Relaxed crystal structures

CeRh2Ag (P4/mmm), relaxed in PBE:
{"group": "P4/mmm", "cell": {"a": 4.05, "c": 8.774}, "sites": [["Ce", "2g", 0, 0, 0.2214], ["Rh", "2f", 0, 0.5, 0], ["Rh", "2h", 0.5, 0.5, 0.2458], ["Ag", "2e", 0, 0.5, 0.5]]}

CeRu2Ag (P4/mmm), relaxed in PBE:
{"group": "P4/mmm", "cell": {"a": 4.027, "c": 8.831}, "sites": [["Ce", "2g", 0, 0, 0.2221], ["Ru", "2f", 0, 0.5, 0], ["Ru", "2h", 0.5, 0.5, 0.2303], ["Ag", "2e", 0, 0.5, 0.5]]}

CeRuAg2 (P4/nmm), relaxed in PBE:
{"group": "P4/nmm", "origin": 2, "cell": {"a": 4.399, "c": 8.158}, "sites": [["Ce", "2c", 0.25, 0.25, 0.2054], ["Ru", "2a", 0.75, 0.25, 0], ["Ag", "2b", 0.75, 0.25, 0.5], ["Ag", "2c", 0.25, 0.25, 0.7515]]}
